Relaxed surfaces of Co3Pt5 (Cmmm)

Miller indices refer to the conventional cell with roughly a = 7.7 Å, b = 7.7 Å, c = 3.8 Å. A slab's termination, or an adsorbate's site, needn't be the most stable one. Unless it was free, the lattice is the bulk crystal's, which may come from another functional.

A (221) slab with H2O added as an adsorbate (Co24H2OPt40, net moment 64.9 μB), relaxed in r2SCAN with the first 32 atoms held:
67
Lattice="-5.3545 9.3575 0 -10.8419 0 0 0 0 20.9632" pbc="T T F"
Pt -9.511 0.807 5.926
Pt -4.09 0.807 5.926
Pt -8.049 3.128 5.936
Pt -2.628 3.128 5.936
Pt -13.489 7.82 5.904
Pt -10.752 7.796 5.941
Pt -8.068 7.82 5.904
Pt -5.331 7.796 5.941
Co -6.778 0.787 6.009
Co -1.357 0.787 6.009
Co -10.819 3.138 5.987
Co -5.398 3.138 5.987
Pt -12.054 5.427 5.955
Pt -6.633 5.427 5.955
Co -9.416 5.494 5.994
Co -3.995 5.494 5.994
Co -12.157 3.908 8.072
Co -6.736 3.908 8.072
Pt -9.516 3.95 8.079
Pt -4.095 3.95 8.079
Pt -13.496 6.254 8.134
Co -10.793 6.262 8.105
Pt -8.075 6.254 8.134
Co -5.372 6.262 8.105
Co -14.829 8.586 8.069
Co -9.408 8.586 8.069
Pt -10.817 1.566 8.163
Pt -8.114 1.569 8.167
Pt -5.396 1.566 8.163
Pt -2.693 1.569 8.167
Pt -12.056 8.534 8.224
Pt -6.635 8.534 8.224
Pt -9.498 7.077 10.234
Pt -4.077 7.079 10.235
Pt -8.112 0.001 10.35
Pt -13.506 4.681 10.294
Pt -10.803 4.684 10.3
Pt -8.084 4.681 10.289
Pt -5.382 4.685 10.299
Co -16.183 9.342 10.35
Pt -8.055 9.349 10.323
Pt -12.104 2.3 10.379
Co -9.461 2.342 10.379
Pt -6.681 2.289 10.408
Co -4.041 2.347 10.385
Co -12.146 7.021 10.389
Co -6.726 7.016 10.39
Co -10.769 9.351 10.369
Co -4.003 5.468 12.449
Pt -9.594 0.833 12.497
Pt -4.116 0.826 12.5
Co -1.374 0.759 12.472
Co -10.823 3.114 12.478
Co -5.369 3.13 12.463
Pt -2.728 3.128 12.529
Pt -8.199 3.152 12.515
Pt -12.113 5.445 12.537
Pt -6.695 5.447 12.533
Co -9.427 5.484 12.453
Pt -10.804 7.805 12.517
Pt -5.39 7.816 12.522
Co -6.799 0.801 12.578
Pt -13.497 7.772 12.555
Pt -8.069 7.79 12.561
O -6.814 0.795 14.73
H -7.59 0.25 14.925
H -6.053 0.251 14.978

A (221) slab with NH3 added as an adsorbate (Co24H3NPt40, net moment 64.9 μB), relaxed in r2SCAN with the first 32 atoms held:
68
Lattice="-5.3545 9.3575 0 -10.8419 0 0 0 0 20.9632" pbc="T T F"
Pt -9.511 0.807 5.926
Pt -4.09 0.807 5.926
Pt -8.049 3.128 5.936
Pt -2.628 3.128 5.936
Pt -13.489 7.82 5.904
Pt -10.752 7.796 5.941
Pt -8.068 7.82 5.904
Pt -5.331 7.796 5.941
Co -6.778 0.787 6.009
Co -1.357 0.787 6.009
Co -10.819 3.138 5.987
Co -5.398 3.138 5.987
Pt -12.054 5.427 5.955
Pt -6.633 5.427 5.955
Co -9.416 5.494 5.994
Co -3.995 5.494 5.994
Co -12.157 3.908 8.072
Co -6.736 3.908 8.072
Pt -9.516 3.95 8.079
Pt -4.095 3.95 8.079
Pt -13.496 6.254 8.134
Co -10.793 6.262 8.105
Pt -8.075 6.254 8.134
Co -5.372 6.262 8.105
Co -14.829 8.586 8.069
Co -9.408 8.586 8.069
Pt -10.817 1.566 8.163
Pt -8.114 1.569 8.167
Pt -5.396 1.566 8.163
Pt -2.693 1.569 8.167
Pt -12.056 8.534 8.224
Pt -6.635 8.534 8.224
Pt -9.499 7.075 10.234
Pt -4.079 7.079 10.232
Pt -13.507 4.68 10.294
Pt -10.804 4.682 10.299
Pt -8.084 4.679 10.286
Pt -5.385 4.684 10.297
Pt -8.055 9.347 10.322
Pt -8.111 0.001 10.356
Pt -12.106 2.299 10.379
Co -9.463 2.336 10.378
Pt -6.682 2.282 10.417
Co -4.042 2.346 10.383
Co -12.149 7.02 10.39
Co -6.728 7.015 10.389
Co -16.184 9.343 10.351
Co -10.771 9.349 10.368
Co -4.006 5.465 12.445
Pt -9.602 0.83 12.499
Pt -4.115 0.825 12.496
Co -1.38 0.756 12.473
Co -10.826 3.112 12.479
Co -5.366 3.131 12.452
Pt -2.73 3.126 12.531
Pt -8.213 3.157 12.514
Pt -12.112 5.439 12.537
Pt -6.697 5.443 12.534
Co -9.429 5.484 12.454
Pt -10.807 7.803 12.513
Pt -5.393 7.812 12.521
Co -6.811 0.8 12.637
Pt -13.501 7.762 12.551
Pt -8.072 7.785 12.56
N -6.815 0.837 14.717
H -12.452 9.274 15.041
H -5.902 1.043 15.108
H -7.481 1.516 15.071

A (221) slab with NH3 added as an adsorbate (Co24H3NPt40, net moment 64.7 μB), relaxed in r2SCAN with the first 32 atoms held:
68
Lattice="-5.3545 9.3575 0 -10.8419 0 0 0 0 20.9632" pbc="T T F"
Pt -9.511 0.807 5.926
Pt -4.09 0.807 5.926
Pt -8.049 3.128 5.936
Pt -2.628 3.128 5.936
Pt -13.489 7.82 5.904
Pt -10.752 7.796 5.941
Pt -8.068 7.82 5.904
Pt -5.331 7.796 5.941
Co -6.778 0.787 6.009
Co -1.357 0.787 6.009
Co -10.819 3.138 5.987
Co -5.398 3.138 5.987
Pt -12.054 5.427 5.955
Pt -6.633 5.427 5.955
Co -9.416 5.494 5.994
Co -3.995 5.494 5.994
Co -12.157 3.908 8.072
Co -6.736 3.908 8.072
Pt -9.516 3.95 8.079
Pt -4.095 3.95 8.079
Pt -13.496 6.254 8.134
Co -10.793 6.262 8.105
Pt -8.075 6.254 8.134
Co -5.372 6.262 8.105
Co -14.829 8.586 8.069
Co -9.408 8.586 8.069
Pt -10.817 1.566 8.163
Pt -8.114 1.569 8.167
Pt -5.396 1.566 8.163
Pt -2.693 1.569 8.167
Pt -12.056 8.534 8.224
Pt -6.635 8.534 8.224
Pt -9.495 7.075 10.239
Pt -4.076 7.073 10.241
Pt -13.51 4.681 10.295
Pt -10.808 4.687 10.298
Pt -8.1 4.654 10.321
Pt -5.392 4.686 10.294
Pt -13.485 9.356 10.328
Pt -8.057 9.354 10.328
Pt -12.106 2.301 10.374
Pt -6.707 2.311 10.391
Co -4.052 2.346 10.384
Co -9.451 2.356 10.398
Co -12.144 7.028 10.394
Co -6.731 7.021 10.388
Co -16.183 9.346 10.352
Co -10.761 9.351 10.356
Co -6.769 0.733 12.441
Co -10.82 3.107 12.443
Co -9.433 5.499 12.43
Co -4 5.462 12.444
Pt -9.58 0.83 12.502
Pt -4.146 0.831 12.509
Co -1.366 0.769 12.466
Co -5.348 3.135 12.451
Pt -2.723 3.121 12.529
Pt -12.119 5.45 12.538
Pt -6.669 5.481 12.532
Pt -10.802 7.816 12.527
Pt -5.383 7.834 12.522
Pt -8.115 3.151 12.618
Pt -13.49 7.796 12.567
Pt -8.068 7.804 12.57
N -8.184 3.053 14.805
H -8.996 2.53 15.115
H -7.353 2.595 15.161
H -8.224 3.99 15.188
